Relaxed point defects in Mg2TeSe (R3m)

Each is one defect in a periodic cell, named by the atoms that it adds and removes. Nearby atoms may have rearranged, and its site needn't be the most stable one. Unless it was free, the lattice is the bulk crystal's, which may come from another functional.

Li in place of one Mg atom (LiMg47Se24Te24, charge -1), relaxed in r2SCAN+rVV10:
96
Lattice="4.3679 -12.609 -7.1566 8.7358 -10.0872 7.1566 -10.9197 -11.3481 0" pbc="T T T"
Li 4.374 -12.604 -7.058
Se -2.186 -23.958 -4.587
Se -4.371 -20.177 -4.589
Se -0.002 -20.173 -4.578
Se -2.185 -16.391 -4.578
Se 2.184 -16.384 -4.587
Se 6.551 -16.386 -4.587
Se 0.003 -12.609 -4.587
Se 4.371 -12.608 -4.554
Se 2.187 -8.829 -4.588
Mg -4.409 -25.194 -3.855
Mg -6.552 -21.483 -3.857
Mg 2.228 -13.841 -3.859
Mg -0.013 -25.216 -3.847
Mg -2.196 -21.441 -3.848
Mg 2.184 -21.431 -3.839
Mg -4.369 -17.666 -3.849
Mg 0.011 -17.644 -3.849
Mg 4.368 -17.635 -3.847
Mg -2.173 -13.864 -3.85
Mg 0.012 -10.092 -3.848
Te 2.183 -29.007 -1.051
Te -0.003 -25.221 -1.06
Te 4.362 -25.221 -1.058
Te -2.188 -21.44 -1.059
Te 2.18 -21.443 -1.053
Te 6.556 -21.443 -1.051
Te -4.361 -17.656 -1.06
Te -0.001 -17.656 -1.059
Te 4.366 -17.652 -1.055
Te 8.743 -17.657 -1.055
Te -6.555 -13.869 -1.051
Te -2.185 -13.869 -1.06
Te 2.175 -13.872 -1.054
Te 6.561 -13.875 -1.053
Te 0.004 -10.081 -1.058
Te 4.37 -10.078 -1.055
Te 2.187 -6.291 -1.052
Te 10.998 -21.482 -1.037
Te -4.373 -10.088 -1.047
Te -2.19 -6.293 -1.048
Mg 4.36 -30.331 -0.013
Mg 2.179 -26.491 0.011
Mg 6.555 -26.481 0.009
Mg -0.009 -22.702 0.022
Mg 4.372 -22.698 0.013
Mg 8.794 -22.667 -0.012
Mg 10.921 -18.98 -0.013
Mg -2.184 -18.921 0.022
Mg 2.183 -18.916 0.015
Mg 6.556 -18.915 0.006
Mg -4.377 -15.13 0.009
Mg -0.002 -15.132 0.013
Mg 4.368 -15.122 0.009
Mg 8.735 -15.14 0.021
Mg 6.544 -11.353 0.019
Mg -6.606 -11.321 -0.01
Mg -2.184 -11.343 0.007
Mg 2.191 -11.347 0.007
Mg -4.373 -7.56 0.008
Mg 0 -7.553 0.005
Mg 4.365 -7.561 0.017
Mg -2.132 -3.74 -0.013
Mg 2.127 -3.742 -0.011
Se 2.184 -26.482 2.579
Se -0.002 -22.702 2.577
Se 4.367 -22.697 2.58
Se -2.185 -18.919 2.577
Se 2.184 -18.916 2.576
Se 6.553 -18.915 2.576
Se -4.369 -15.133 2.577
Se -0.004 -15.134 2.58
Se 4.367 -15.132 2.578
Se 8.738 -15.139 2.583
Se 6.551 -11.351 2.577
Se -2.185 -11.347 2.577
Se 2.183 -11.345 2.577
Se -0.001 -7.559 2.576
Se 4.367 -7.562 2.58
Mg -0.001 -27.754 3.319
Mg 2.174 -23.957 3.327
Mg 4.366 -20.172 3.325
Mg -6.565 -16.388 3.315
Mg -2.19 -16.406 3.327
Mg 2.184 -16.397 3.323
Mg 6.555 -16.391 3.326
Mg 0.001 -12.61 3.314
Mg 4.376 -12.605 3.329
Mg 2.188 -8.82 3.322
Mg -2.187 -23.965 3.378
Mg -4.371 -20.178 3.38
Mg -0.001 -20.18 3.377
Te -0.071 -20.223 6.116
Te 2.169 -16.396 6.104
Te 4.364 -12.607 6.109
Te 8.735 -12.517 6.118

Li in place of one Mg atom (LiMg47Se24Te24, atomic moments summing to 0.6 μB), relaxed in r2SCAN+rVV10:
96
Lattice="4.3679 -12.609 -7.1566 8.7358 -10.0872 7.1566 -10.9197 -11.3481 0" pbc="T T T"
Li 4.288 -12.657 -6.918
Se -2.197 -23.961 -4.564
Se -4.377 -20.182 -4.569
Se 0.007 -20.168 -4.561
Se -2.168 -16.391 -4.572
Se 2.208 -16.367 -4.558
Se 6.557 -16.387 -4.569
Se 0.032 -12.599 -4.554
Se 2.186 -8.823 -4.562
Se 4.377 -12.601 -4.481
Mg -4.401 -25.207 -3.807
Mg -0.01 -25.218 -3.839
Mg -6.558 -21.465 -3.807
Mg -2.188 -21.436 -3.84
Mg 2.191 -21.428 -3.826
Mg -4.359 -17.658 -3.847
Mg 0.027 -17.637 -3.84
Mg 4.381 -17.638 -3.818
Mg -2.156 -13.864 -3.843
Mg 2.234 -13.841 -3.782
Mg 0.01 -10.081 -3.816
Te 2.172 -28.985 -1.054
Te 0.005 -25.226 -1.056
Te -2.181 -21.443 -1.057
Te 11.063 -21.425 -1.057
Te -4.368 -17.655 -1.062
Te 0.009 -17.648 -1.053
Te -6.554 -13.887 -1.06
Te -2.187 -13.863 -1.053
Te 4.396 -25.218 -1.04
Te 2.22 -21.442 -1.041
Te 6.629 -21.435 -1.02
Te 4.372 -17.652 -1.028
Te 8.734 -17.651 -1.039
Te 2.179 -13.865 -0.99
Te 6.562 -13.883 -1.013
Te -4.439 -10.084 -1.031
Te -0.032 -10.081 -1.026
Te 4.357 -10.073 -1.015
Te -2.18 -6.259 -1.014
Te 2.183 -6.307 -1.04
Mg 4.303 -30.31 0.029
Mg 2.195 -26.471 0.019
Mg 6.577 -26.493 0.023
Mg 0.013 -22.703 0.001
Mg 4.419 -22.696 0.027
Mg 8.858 -22.676 0.038
Mg -2.182 -18.915 -0.002
Mg 2.185 -18.916 0.028
Mg 6.558 -18.909 0.049
Mg 10.916 -18.928 0.025
Mg -4.365 -15.139 0.015
Mg -0.009 -15.132 0.04
Mg 8.749 -15.135 0.046
Mg -6.638 -11.388 0.036
Mg 6.547 -11.351 0.028
Mg -2.223 -11.348 0.029
Mg 2.174 -11.334 0.049
Mg -0.003 -7.553 0.039
Mg 4.369 -7.552 0.039
Mg -4.367 -7.547 0.033
Mg 2.147 -3.779 0.016
Mg -2.096 -3.707 0.033
Mg 4.374 -15.13 0.056
Se 2.191 -26.481 2.581
Se 0.012 -22.704 2.56
Se 4.385 -22.695 2.59
Se -2.182 -18.907 2.558
Se 2.175 -18.919 2.593
Se 6.548 -18.909 2.617
Se -4.37 -15.13 2.579
Se -0.009 -15.129 2.602
Se 4.363 -15.134 2.623
Se 8.743 -15.131 2.607
Se -2.189 -11.343 2.592
Se 2.185 -11.338 2.614
Se 6.559 -11.348 2.59
Se 0.01 -7.558 2.606
Se 4.376 -7.557 2.601
Mg 0.006 -27.743 3.33
Mg -2.173 -23.953 3.35
Mg 2.191 -23.958 3.311
Mg -4.357 -20.172 3.332
Mg -0.018 -20.188 3.299
Mg 4.361 -20.177 3.333
Mg -6.556 -16.384 3.327
Mg -2.192 -16.396 3.32
Mg 2.173 -16.396 3.336
Mg 0 -12.603 3.33
Mg 4.379 -12.6 3.337
Mg 2.198 -8.815 3.344
Mg 6.559 -16.382 3.353
Te -0.106 -20.224 6.085
Te 2.149 -16.427 6.124
Te 4.402 -12.597 6.127
Te 8.796 -12.479 6.11

One Mg vacancy (Mg31Se16Te16, net moment 2 μB), relaxed in r2SCAN+rVV10:
63
Lattice="8.7358 -5.0436 -7.1566 0 10.0872 -7.1566 17.4716 10.0872 -7.1566" pbc="T T T"
Mg 24.133 13.933 -18.141
Te 21.908 10.032 -15.36
Te 17.472 10.087 -15.374
Te 19.642 13.957 -15.36
Mg 12.966 5.03 -14.29
Mg 21.977 5.03 -14.29
Mg 17.472 5.072 -14.296
Mg 10.839 8.714 -14.29
Mg 15.269 8.816 -14.333
Mg 19.674 8.816 -14.333
Mg 13.128 12.595 -14.296
Mg 17.472 12.63 -14.333
Mg 21.815 12.595 -14.296
Mg 15.344 16.518 -14.29
Se 8.736 5.044 -11.832
Se 15.277 8.82 -11.769
Se 19.666 8.82 -11.769
Se 17.472 12.621 -11.769
Se 13.068 5.04 -11.731
Se 21.875 5.04 -11.731
Se 17.472 5.079 -11.717
Se 10.899 8.797 -11.731
Se 13.135 12.591 -11.717
Se 15.302 16.424 -11.731
Mg 10.81 3.846 -10.984
Mg 15.27 3.81 -11.001
Mg 19.674 3.81 -11.001
Mg 8.736 7.439 -10.984
Mg 13.094 7.56 -11.016
Mg 17.472 7.609 -10.993
Mg 21.85 7.56 -11.016
Mg 10.934 11.319 -11.001
Mg 15.325 11.326 -10.993
Mg 19.618 11.326 -10.993
Mg 13.136 15.133 -11.001
Mg 17.472 15.143 -11.016
Te 13.035 -0.056 -8.204
Te 8.736 -0.006 -8.227
Te 6.538 3.775 -8.175
Te 10.934 3.775 -8.175
Te 15.301 3.87 -8.204
Te 4.363 7.568 -8.227
Te 8.736 7.582 -8.175
Te 13.109 7.568 -8.227
Te 17.472 7.936 -8.196
Te 15.608 11.163 -8.196
Te 6.469 11.316 -8.204
Te 11.002 11.316 -8.204
Mg 6.633 -1.373 -7.133
Mg 8.736 2.517 -7.12
Mg 6.548 6.307 -7.12
Mg 10.924 6.307 -7.12
Mg 2.127 6.431 -7.133
Se 6.572 -1.29 -4.574
Se 4.337 2.504 -4.56
Se 2.169 6.337 -4.574
Se 8.736 2.505 -4.548
Se 6.537 6.313 -4.548
Se 10.934 6.313 -4.548
Mg 6.537 1.232 -3.844
Mg 4.335 5.046 -3.844
Mg 8.736 5.044 -3.845
Te 1.863 1.076 -1.039
